Relaxed surfaces of As17Zr16Co2 (R-3m)

Miller indices refer to the conventional cell with roughly a = 3.8 Å, c = 163.7 Å. A slab's termination, or an adsorbate's site, needn't be the most stable one. Unless it was free, the lattice is the bulk crystal's, which may come from another functional.

A (10-11) slab (68 As, 8 Co and 64 Zr atoms), relaxed in r2SCAN with the first 74 atoms held:
140
Lattice="3.8186 0 0 -1.9093 54.8332 0 0 0 30.2379" pbc="T T F"
Zr 0 33.952 11.682
Zr 0 30.52 11.751
Zr 0 20.948 11.943
Zr 0 24.38 11.874
As 0 16.204 12.039
Zr 0 11.461 12.134
Zr 0 8.017 12.203
As 0 3.276 12.299
Zr 1.909 53.367 12.394
Zr 1.909 49.924 12.463
As 1.909 45.182 12.559
Zr 1.909 36.998 12.723
Zr 1.909 40.437 12.654
As 1.909 32.239 12.819
As 1.909 26.029 12.944
Co 1.909 28.33 12.897
As 1.909 19.461 13.076
As 1.909 12.995 13.206
As 1.909 6.53 13.336
As 1.909 0.066 13.466
As 0 48.436 13.596
As 0 41.971 13.726
As 0 35.505 13.856
Co 0 26.636 14.034
As 0 28.937 13.988
As 0 22.728 14.113
Zr 0 17.968 14.208
Zr 0 14.529 14.278
As 0 9.785 14.373
Zr 0 1.599 14.538
Zr 0 5.043 14.468
As 1.909 51.69 14.633
Zr 1.909 46.949 14.728
Zr 1.909 43.505 14.797
As 1.909 38.762 14.893
Zr 1.909 34.018 14.988
Zr 1.909 30.586 15.057
Zr 1.909 21.014 15.25
Zr 1.909 24.446 15.181
As 1.909 16.27 15.345
Zr 1.909 11.527 15.44
Zr 1.909 8.084 15.51
As 1.909 3.343 15.605
Zr 0 53.434 15.7
Zr 0 49.99 15.77
As 0 45.248 15.865
Zr 0 37.064 16.03
Zr 0 40.503 15.96
As 0 32.305 16.125
Co 0 28.397 16.204
As 0 26.095 16.25
As 0 19.528 16.382
As 0 13.062 16.512
As 0 6.597 16.642
As 0 0.133 16.772
As 1.909 48.502 16.902
As 1.909 42.037 17.032
As 1.909 35.571 17.162
Co 1.909 26.702 17.34
As 1.909 29.004 17.294
As 1.909 22.794 17.419
Zr 1.909 18.035 17.515
Zr 1.909 14.596 17.584
As 1.909 9.851 17.679
Zr 1.909 1.665 17.844
Zr 1.909 5.109 17.775
As 0 51.757 17.939
Zr 0 47.015 18.035
Zr 0 43.572 18.104
As 0 38.829 18.199
Zr 0 34.085 18.295
Zr 0 30.653 18.364
Zr 0 24.513 18.487
Zr 0 21.081 18.556
As 0 22.617 7.686
As 0 9.655 7.924
As 1.909 51.56 8.184
As 1.909 38.626 8.446
Zr 1.909 21.008 8.821
Zr 1.909 24.241 8.787
Zr 1.909 11.276 9.024
Zr 1.909 8.08 9.087
Zr 0 49.985 9.348
Zr 0 53.181 9.284
Zr 0 40.252 9.542
As 0 19.266 9.604
As 0 25.959 9.593
Zr 0 37.046 9.606
As 0 13.058 9.734
As 0 6.326 9.868
As 0 0.13 9.993
As 1.909 48.232 10.128
As 1.909 42.031 10.254
As 1.909 35.289 10.373
As 1.909 28.891 10.595
Co 1.909 26.512 10.7
As 1.909 22.644 10.912
Zr 1.909 17.988 10.98
Zr 1.909 14.386 11.056
Zr 1.909 5.055 11.244
As 1.909 9.72 11.166
Zr 1.909 1.456 11.316
Co 0 27.823 11.442
As 0 51.625 11.427
Zr 0 46.96 11.504
Zr 0 43.362 11.577
As 0 38.692 11.683
As 0 16.34 18.555
Zr 0 8.073 18.734
Zr 0 11.67 18.661
As 0 3.407 18.811
Co 0 27.21 18.796
Zr 1.909 53.576 18.921
Zr 1.909 49.978 18.994
As 1.909 45.313 19.072
Zr 1.909 40.646 19.181
As 1.909 32.388 19.326
Zr 1.909 37.044 19.257
Co 1.909 28.52 19.537
As 1.909 26.142 19.643
As 1.909 19.743 19.865
As 1.909 13.002 19.984
As 1.909 6.801 20.109
As 1.909 0.069 20.245
As 0 48.706 20.37
As 0 41.974 20.504
Zr 0 17.986 20.632
As 0 29.074 20.645
As 0 35.767 20.634
Zr 0 14.781 20.696
Zr 0 5.048 20.89
Zr 0 1.852 20.954
Zr 1.909 43.757 21.214
Zr 1.909 46.953 21.15
Zr 1.909 34.024 21.417
Zr 1.909 30.792 21.451
As 1.909 16.407 21.792
As 1.909 3.473 22.054
As 0 45.378 22.314
As 0 32.416 22.551

A (0001) slab (17 As, 2 Co and 16 Zr atoms), relaxed in r2SCAN:
35
Lattice="3.8186 0 0 -1.9093 3.307 0 0 0 68.1048" pbc="T T F"
Co 0 0 7.738
As 0 2.205 8.013
Zr 1.909 1.102 9.63
As 0 0 11.407
Zr 1.909 1.102 13.121
As 0 2.205 14.643
Zr 0 0 16.161
As 1.909 1.102 17.882
Zr 0 0 19.604
As 0 2.205 21.115
Zr 1.909 1.102 22.627
As 0 0 24.35
Zr 1.909 1.102 26.073
As 0 2.205 27.584
Zr 0 0 29.095
As 1.909 1.102 30.818
Zr 0 0 32.541
As 0 2.205 34.052
Zr 1.909 1.102 35.564
As 0 0 37.287
Zr 1.909 1.102 39.01
As 0 2.205 40.521
Zr 0 0 42.032
As 1.909 1.102 43.755
Zr 0 0 45.478
As 0 2.205 46.99
Zr 1.909 1.102 48.501
As 0 0 50.223
Zr 1.909 1.102 51.944
As 0 2.205 53.462
Zr 0 0 54.984
As 1.909 1.102 56.698
Zr 0 0 58.474
As 0 2.205 60.092
Co 1.909 1.102 60.367

A (10-14) slab (68 As, 8 Co and 64 Zr atoms), relaxed in r2SCAN with the first 83 atoms held:
140
Lattice="3.8186 0 0 0 54.9991 0 0 0 31.0256" pbc="T T F"
As 1.909 12.625 11.698
Co 0 26.29 11.705
As 1.909 38.446 11.833
Zr 0 53.14 11.757
As 0 22.394 12.018
Zr 0 49.707 12.033
As 1.909 6.179 12.216
Zr 1.909 33.717 12.213
Zr 0 17.649 12.4
As 0 44.979 12.413
Zr 1.909 30.295 12.489
Zr 0 14.22 12.676
As 1.909 54.734 12.735
Zr 0 40.248 12.794
Zr 1.909 24.174 12.981
As 0 9.49 13.056
Zr 0 36.82 13.07
Zr 1.909 20.752 13.256
As 1.909 48.29 13.253
Zr 0 4.762 13.436
As 0 32.075 13.451
As 1.909 16.023 13.637
Zr 0 1.329 13.712
Co 0 28.179 13.765
As 1.909 41.844 13.772
As 0 25.884 13.949
Zr 1.909 11.294 14.017
As 0 51.6 14.093
Zr 1.909 7.861 14.293
As 1.909 35.398 14.29
As 0 19.336 14.476
Zr 0 46.873 14.473
As 1.909 3.134 14.673
Zr 0 43.44 14.749
As 1.909 28.85 14.817
As 0 12.89 14.994
Co 1.909 26.555 15.001
As 0 38.711 15.129
Zr 1.909 53.405 15.053
As 1.909 22.659 15.315
Zr 1.909 49.972 15.33
As 0 6.444 15.513
Zr 0 33.982 15.51
Zr 1.909 17.914 15.696
As 1.909 45.244 15.71
Zr 0 30.56 15.785
As 0 0 16.031
Zr 1.909 14.486 15.972
Zr 1.909 40.514 16.09
Zr 0 24.439 16.277
As 1.909 9.755 16.352
Zr 1.909 37.085 16.366
As 0 48.555 16.549
Zr 0 21.017 16.553
Zr 1.909 5.027 16.733
As 1.909 32.34 16.748
As 0 16.288 16.933
Zr 1.909 1.594 17.009
Co 1.909 28.444 17.061
As 0 42.109 17.068
As 1.909 26.149 17.246
Zr 0 11.559 17.313
As 1.909 51.865 17.389
Zr 0 8.126 17.589
As 0 35.663 17.586
As 1.909 19.601 17.772
Zr 1.909 47.139 17.769
As 0 3.399 17.97
Zr 1.909 43.705 18.045
As 0 29.115 18.113
As 1.909 13.155 18.291
Co 0 26.82 18.298
Zr 0 53.67 18.35
As 1.909 38.977 18.426
As 0 22.924 18.611
Zr 0 50.237 18.626
As 1.909 6.709 18.809
Zr 1.909 34.247 18.806
Zr 0 18.179 18.993
As 0 45.509 19.006
Zr 1.909 30.826 19.081
As 1.909 0.265 19.328
Zr 0 14.751 19.268
As 0 51.063 7.652
Zr 1.909 7.254 8.262
As 0 5.539 8.683
As 0 38.183 8.654
Zr 1.909 52.746 8.65
As 1.909 22.185 8.864
Zr 1.909 49.57 8.922
As 0 54.566 9.251
Zr 1.909 39.886 9.639
As 1.909 9.408 9.661
As 0 47.871 9.808
Zr 0 23.888 9.862
Zr 1.909 36.665 9.903
Zr 0 20.622 10.08
Zr 1.909 4.528 10.246
As 0 41.691 10.292
Zr 1.909 0.976 10.49
As 1.909 25.639 10.623
Zr 0 7.6 10.783
As 0 34.974 10.818
Zr 0 10.954 10.931
As 1.909 51.34 10.893
As 1.909 18.922 10.988
As 0 2.83 11.338
Zr 1.909 46.685 11.255
As 0 28.628 11.424
Zr 1.909 43.101 11.537
Co 1.909 27.622 12.354
Zr 0 40.854 19.302
Zr 1.909 24.824 19.453
As 0 10.052 19.614
Zr 0 37.264 19.585
Co 1.909 27.515 19.692
Zr 1.909 21.199 19.782
Zr 0 5.147 19.907
As 0 32.623 19.94
As 1.909 48.98 20.027
As 1.909 16.538 20.127
Zr 0 1.99 20.173
Co 0 28.812 20.396
Zr 1.909 11.798 20.462
As 1.909 42.263 20.548
As 0 26.454 20.622
Zr 0 47.284 20.942
As 1.909 36.078 21.035
As 1.909 3.662 21.2
As 0 20.01 21.224
Zr 0 44.071 21.2
As 1.909 29.424 21.476
As 0 13.272 21.738
Zr 0 34.394 21.924
Zr 1.909 18.3 22.097
Zr 0 31.182 22.171
As 1.909 45.77 22.191
Zr 1.909 15.098 22.353
As 1.909 32.868 23.167
As 0 16.785 23.348
